Relaxed surfaces of ScSnP2 (R-3m)

Miller indices refer to the conventional cell with roughly a = 3.8 Å, c = 18.8 Å. A slab's termination, or an adsorbate's site, needn't be the most stable one. Unless it was free, the lattice is the bulk crystal's, which may come from another functional.

A (0001) slab (8 P, 4 Sc and 4 Sn atoms), relaxed in r2SCAN:
16
Lattice="3.8061 0 0 0 6.5924 0 0 0 27.8955" pbc="T T F"
Sn 0 0.156 7.816
P 1.903 5.546 9.194
P 0 2.208 9.381
Sc 0 4.397 10.587
Sc 1.903 1.099 10.705
P 1.903 3.411 12.338
P 0 6.542 12.411
Sn 0 2.21 13.873
Sn 1.903 5.481 14.022
P 1.903 1.149 15.484
P 0 4.28 15.558
Sc 0 -0.001 17.191
Sc 1.903 3.294 17.309
P 1.903 5.483 18.514
P 0 2.145 18.702
Sn 1.903 0.943 20.08

A (0001) slab (4 P, 2 Sc and 2 Sn atoms), relaxed in r2SCAN with the first 4 atoms held:
8
Lattice="3.8061 0 0 -1.9031 3.2962 0 0 0 26.1965" pbc="T T F"
Sc 1.903 1.099 10.699
P 0 0 12.249
Sn 0 2.197 13.948
P 1.903 1.099 15.647
Sn 0 0 7.553
P 0 2.197 9.022
Sc 0 0 17.252
P 0 2.197 18.579

A (10-14) slab (12 P, 6 Sc and 6 Sn atoms), relaxed in r2SCAN:
24
Lattice="3.8061 0 0 0 7.8445 0 0 0 28.6351" pbc="T T F"
Sn 1.903 1.881 7.544
P 0 4.09 7.502
P 0 7.75 7.544
Sc 1.903 5.923 7.701
Sn 0 4.001 10.117
Sc 0 0.055 10.185
P 1.903 1.974 10.229
P 1.903 5.98 10.295
P 0 7.797 12.901
Sc 1.903 1.827 12.954
P 0 3.73 12.968
Sn 1.903 5.72 13.014
Sn 0 7.665 15.621
P 1.903 1.81 15.668
Sc 0 3.714 15.681
P 1.903 5.588 15.734
P 0 7.404 18.34
P 0 3.567 18.407
Sc 1.903 5.485 18.45
Sn 1.903 1.539 18.518
Sc 0 7.462 20.934
P 1.903 1.45 21.133
Sn 0 3.659 21.091
P 1.903 5.635 21.091

A (10-17) slab (28 P, 14 Sc and 14 Sn atoms), relaxed in r2SCAN:
56
Lattice="7.6123 0 0 -1.9031 10.0685 0 0 0 29.7906" pbc="T T F"
Sn 0.004 5.807 7.614
P 1.888 4.107 8.105
P 5.73 4.113 8.116
Sc 3.806 2.566 8.692
Sc 0.004 2.519 8.754
P 1.924 0.62 9.049
P 5.695 0.637 9.062
Sn 1.937 8.796 9.699
Sn 5.678 8.779 9.663
P 0.011 6.835 10.151
P 3.795 6.877 10.225
Sc 1.929 5.035 10.556
Sc 5.686 5.047 10.559
P 3.809 3.199 11.228
P 0.002 3.221 11.273
Sn 1.902 1.291 11.619
Sn 5.714 1.296 11.637
P 5.728 9.434 12.245
P 1.887 9.44 12.268
Sc 0.001 7.511 12.734
Sc 3.807 7.537 12.732
P 1.905 5.701 13.222
P 5.71 5.706 13.224
Sn 0 3.766 13.916
Sn 3.808 3.76 13.903
P 1.899 1.831 14.429
P 5.712 1.813 14.393
Sc 3.799 0.004 14.905
Sc -1.896 10.065 14.886
P 0.004 8.238 15.361
P 3.803 8.255 15.397
Sn 1.904 6.303 15.874
Sn 5.708 6.309 15.888
P -0.002 4.368 16.568
P 3.805 4.362 16.566
Sc 5.708 2.532 17.058
Sc 1.903 2.557 17.056
P 0.016 0.628 17.523
P 3.788 0.635 17.545
Sn 0.001 8.778 18.171
Sn 3.801 8.773 18.153
P 1.901 6.847 18.518
P 5.706 6.869 18.562
Sc -0.026 5.033 19.234
Sc 3.829 5.021 19.231
P 1.892 3.233 19.64
P 5.72 3.192 19.566
Sn -0.034 1.273 20.092
Sn 3.838 1.289 20.127
P -0.021 9.449 20.742
P 3.821 9.431 20.729
Sc 1.899 7.549 21.037
Sc 5.709 7.502 21.098
P 0.015 5.961 21.686
P 3.785 5.955 21.675
Sn 1.899 4.262 22.177
